Relaxed structures from a DFT study of the reaction H(g) + Cl* → HCl(g) (abstraction by a radical) at a surface Si atom on Cl-covered Si(001)-2×1, strained by +1.5% in its plane

They can include metastable forms and reference structures, such as a clean host or a free molecule. Learned potentials proposed many of the starting structures, and made any amorphous part.

A slab (Cl16H32Si112), relaxed in r2SCAN+rVV10 with the first 64 atoms held:
160
Lattice="15.6054 0 0 0 15.6054 0 0 0 25" pbc="T T F"
H 1.951 0.807 6
H 5.852 0.807 6
H 9.753 0.807 6
H 13.655 0.807 6
H 1.951 3.094 6
H 5.852 3.094 6
H 9.753 3.094 6
H 13.655 3.094 6
H 1.951 4.708 6
H 5.852 4.708 6
H 9.753 4.708 6
H 13.655 4.708 6
H 1.951 6.996 6
H 5.852 6.996 6
H 9.753 6.996 6
H 13.655 6.996 6
H 1.951 8.61 6
H 5.852 8.61 6
H 9.753 8.61 6
H 13.655 8.61 6
H 1.951 10.897 6
H 5.852 10.897 6
H 9.753 10.897 6
H 13.655 10.897 6
H 1.951 12.511 6
H 5.852 12.511 6
H 9.753 12.511 6
H 13.655 12.511 6
H 1.951 14.798 6
H 5.852 14.798 6
H 9.753 14.798 6
H 13.655 14.798 6
Si 1.951 1.951 6.955
Si 5.852 1.951 6.955
Si 9.753 1.951 6.955
Si 13.655 1.951 6.955
Si 1.951 5.852 6.955
Si 5.852 5.852 6.955
Si 9.753 5.852 6.955
Si 13.655 5.852 6.955
Si 1.951 9.753 6.955
Si 5.852 9.753 6.955
Si 9.753 9.753 6.955
Si 13.655 9.753 6.955
Si 1.951 13.655 6.955
Si 5.852 13.655 6.955
Si 9.753 13.655 6.955
Si 13.655 13.655 6.955
Si 0 1.951 8.3
Si 3.901 1.951 8.3
Si 7.803 1.951 8.3
Si 11.704 1.951 8.3
Si 0 5.852 8.3
Si 3.901 5.852 8.3
Si 7.803 5.852 8.3
Si 11.704 5.852 8.3
Si 0 9.753 8.3
Si 3.901 9.753 8.3
Si 7.803 9.753 8.3
Si 11.704 9.753 8.3
Si 0 13.655 8.3
Si 3.901 13.655 8.3
Si 7.803 13.655 8.3
Si 11.704 13.655 8.3
Si 3.933 0 9.642
Si 7.771 0 9.642
Si 11.736 0 9.642
Si 15.574 0 9.642
Si 3.933 3.901 9.642
Si 7.771 3.901 9.642
Si 11.736 3.901 9.642
Si 15.574 3.901 9.642
Si 3.933 7.803 9.642
Si 7.771 7.803 9.642
Si 11.736 7.803 9.642
Si 15.574 7.803 9.642
Si 3.933 11.704 9.642
Si 7.771 11.704 9.642
Si 11.736 11.704 9.642
Si 15.574 11.704 9.642
Si 1.951 0 10.901
Si 9.753 0 10.901
Si 1.951 3.902 10.901
Si 9.753 3.901 10.901
Si 1.951 7.803 10.901
Si 9.753 7.803 10.901
Si 1.951 11.704 10.901
Si 9.753 11.704 10.901
Si 5.852 0 11.068
Si 13.655 0 11.068
Si 5.852 3.901 11.068
Si 13.655 3.901 11.068
Si 5.852 7.803 11.068
Si 13.655 7.803 11.068
Si 5.852 11.704 11.068
Si 13.655 11.704 11.068
Si 1.951 1.951 12.205
Si 9.753 1.951 12.205
Si 1.951 5.852 12.205
Si 9.753 5.852 12.205
Si 1.951 9.754 12.205
Si 9.753 9.753 12.205
Si 1.951 13.655 12.205
Si 9.753 13.655 12.205
Si 5.852 1.951 12.454
Si 13.655 1.951 12.454
Si 5.852 5.852 12.454
Si 13.654 5.852 12.454
Si 5.852 9.753 12.454
Si 13.655 9.753 12.454
Si 5.852 13.655 12.454
Si 13.654 13.655 12.454
Si 0.104 1.951 13.681
Si 3.797 1.951 13.682
Si 7.906 1.951 13.682
Si 11.6 1.951 13.682
Si 0.104 5.852 13.682
Si 3.797 5.852 13.682
Si 7.907 5.852 13.682
Si 11.6 5.852 13.682
Si 0.104 9.753 13.681
Si 3.797 9.754 13.682
Si 7.906 9.753 13.682
Si 11.6 9.753 13.682
Si 0.104 13.655 13.682
Si 3.797 13.655 13.682
Si 7.906 13.655 13.681
Si 11.6 13.655 13.682
Si 0.736 0 14.875
Si 3.166 0 14.875
Si 8.538 0 14.874
Si 10.968 0 14.875
Si 0.735 3.901 14.875
Si 3.165 3.901 14.875
Si 8.538 3.901 14.875
Si 10.968 3.901 14.875
Si 0.735 7.803 14.874
Si 3.166 7.803 14.874
Si 8.538 7.803 14.875
Si 10.968 7.803 14.875
Si 0.735 11.704 14.875
Si 3.166 11.704 14.875
Si 8.538 11.704 14.874
Si 10.968 11.704 14.875
Cl 0.043 0 16.815
Cl 3.858 0.001 16.815
Cl 7.846 -0.001 16.815
Cl 11.661 0 16.815
Cl 0.042 3.901 16.815
Cl 3.857 3.902 16.816
Cl 7.846 3.901 16.815
Cl 11.659 3.902 16.815
Cl 0.043 7.803 16.815
Cl 3.857 7.803 16.815
Cl 7.846 7.802 16.816
Cl 11.66 7.803 16.816
Cl 0.043 11.704 16.815
Cl 3.857 11.705 16.816
Cl 7.846 11.704 16.815
Cl 11.661 11.704 16.815

A slab (Cl15H32Si112, net moment 1 μB), relaxed in r2SCAN+rVV10 with the first 64 atoms held:
159
Lattice="15.6054 0 0 0 15.6054 0 0 0 25" pbc="T T F"
H 1.951 0.807 6
H 5.852 0.807 6
H 9.753 0.807 6
H 13.655 0.807 6
H 1.951 3.094 6
H 5.852 3.094 6
H 9.753 3.094 6
H 13.655 3.094 6
H 1.951 4.708 6
H 5.852 4.708 6
H 9.753 4.708 6
H 13.655 4.708 6
H 1.951 6.996 6
H 5.852 6.996 6
H 9.753 6.996 6
H 13.655 6.996 6
H 1.951 8.61 6
H 5.852 8.61 6
H 9.753 8.61 6
H 13.655 8.61 6
H 1.951 10.897 6
H 5.852 10.897 6
H 9.753 10.897 6
H 13.655 10.897 6
H 1.951 12.511 6
H 5.852 12.511 6
H 9.753 12.511 6
H 13.655 12.511 6
H 1.951 14.798 6
H 5.852 14.798 6
H 9.753 14.798 6
H 13.655 14.798 6
Si 1.951 1.951 6.955
Si 5.852 1.951 6.955
Si 9.753 1.951 6.955
Si 13.655 1.951 6.955
Si 1.951 5.852 6.955
Si 5.852 5.852 6.955
Si 9.753 5.852 6.955
Si 13.655 5.852 6.955
Si 1.951 9.753 6.955
Si 5.852 9.753 6.955
Si 9.753 9.753 6.955
Si 13.655 9.753 6.955
Si 1.951 13.655 6.955
Si 5.852 13.655 6.955
Si 9.753 13.655 6.955
Si 13.655 13.655 6.955
Si 0 1.951 8.3
Si 3.901 1.951 8.3
Si 7.803 1.951 8.3
Si 11.704 1.951 8.3
Si 0 5.852 8.3
Si 3.901 5.852 8.3
Si 7.803 5.852 8.3
Si 11.704 5.852 8.3
Si 0 9.753 8.3
Si 3.901 9.753 8.3
Si 7.803 9.753 8.3
Si 11.704 9.753 8.3
Si 0 13.655 8.3
Si 3.901 13.655 8.3
Si 7.803 13.655 8.3
Si 11.704 13.655 8.3
Si 3.933 0 9.642
Si 7.771 0 9.642
Si 11.734 0 9.643
Si 15.573 0 9.642
Si 3.934 3.901 9.643
Si 7.773 3.901 9.642
Si 11.737 3.901 9.641
Si 15.574 3.901 9.642
Si 3.932 7.803 9.642
Si 7.772 7.803 9.643
Si 11.731 7.803 9.644
Si 15.572 7.803 9.642
Si 3.934 11.704 9.643
Si 7.773 11.705 9.642
Si 11.737 11.705 9.641
Si 15.574 11.704 9.642
Si 1.95 0 10.9
Si 9.752 0 10.903
Si 1.95 3.901 10.9
Si 9.756 3.899 10.9
Si 1.949 7.803 10.9
Si 9.75 7.803 10.907
Si 1.95 11.704 10.9
Si 9.756 11.707 10.9
Si 5.852 0 11.068
Si 13.654 0 11.068
Si 5.854 3.901 11.068
Si 13.655 3.902 11.068
Si 5.852 7.803 11.067
Si 13.652 7.803 11.069
Si 5.854 11.705 11.068
Si 13.655 11.704 11.068
Si 1.95 1.951 12.204
Si 9.752 1.951 12.206
Si 9.751 5.849 12.207
Si 1.948 5.852 12.204
Si 1.948 9.753 12.203
Si 9.751 9.756 12.207
Si 1.95 13.655 12.204
Si 9.752 13.655 12.206
Si 5.852 1.95 12.455
Si 13.654 1.951 12.454
Si 5.852 5.853 12.453
Si 13.652 5.852 12.456
Si 5.852 9.753 12.453
Si 13.652 9.754 12.456
Si 5.852 13.655 12.455
Si 13.654 13.655 12.454
Si 0.103 1.951 13.681
Si 3.797 1.951 13.681
Si 7.906 1.951 13.685
Si 11.599 1.95 13.682
Si 0.103 5.853 13.683
Si 3.797 5.851 13.677
Si 7.903 5.855 13.684
Si 11.597 5.85 13.682
Si 0.103 9.753 13.682
Si 3.797 9.755 13.677
Si 7.903 9.75 13.684
Si 11.597 9.755 13.682
Si 0.103 13.655 13.681
Si 3.797 13.655 13.681
Si 7.906 13.655 13.685
Si 11.599 13.655 13.682
Si 8.558 7.803 14.838
Si 0.735 0 14.874
Si 3.165 0 14.874
Si 8.539 0 14.876
Si 10.969 0 14.874
Si 0.735 3.901 14.874
Si 3.165 3.901 14.873
Si 8.536 3.904 14.874
Si 10.967 3.9 14.875
Si 0.739 7.803 14.876
Si 3.17 7.803 14.868
Si 10.963 7.803 14.873
Si 0.735 11.704 14.874
Si 3.165 11.704 14.873
Si 8.536 11.701 14.874
Si 10.967 11.706 14.875
Cl 0.044 -0.001 16.815
Cl 3.857 0 16.815
Cl 7.848 0 16.817
Cl 11.662 0.001 16.815
Cl 0.044 3.9 16.815
Cl 3.856 3.903 16.814
Cl 7.848 3.928 16.819
Cl 11.659 3.898 16.816
Cl 0.058 7.802 16.821
Cl 3.883 7.803 16.804
Cl 11.703 7.803 16.8
Cl 0.044 11.704 16.815
Cl 3.857 11.704 16.814
Cl 7.849 11.676 16.819
Cl 11.659 11.708 16.816
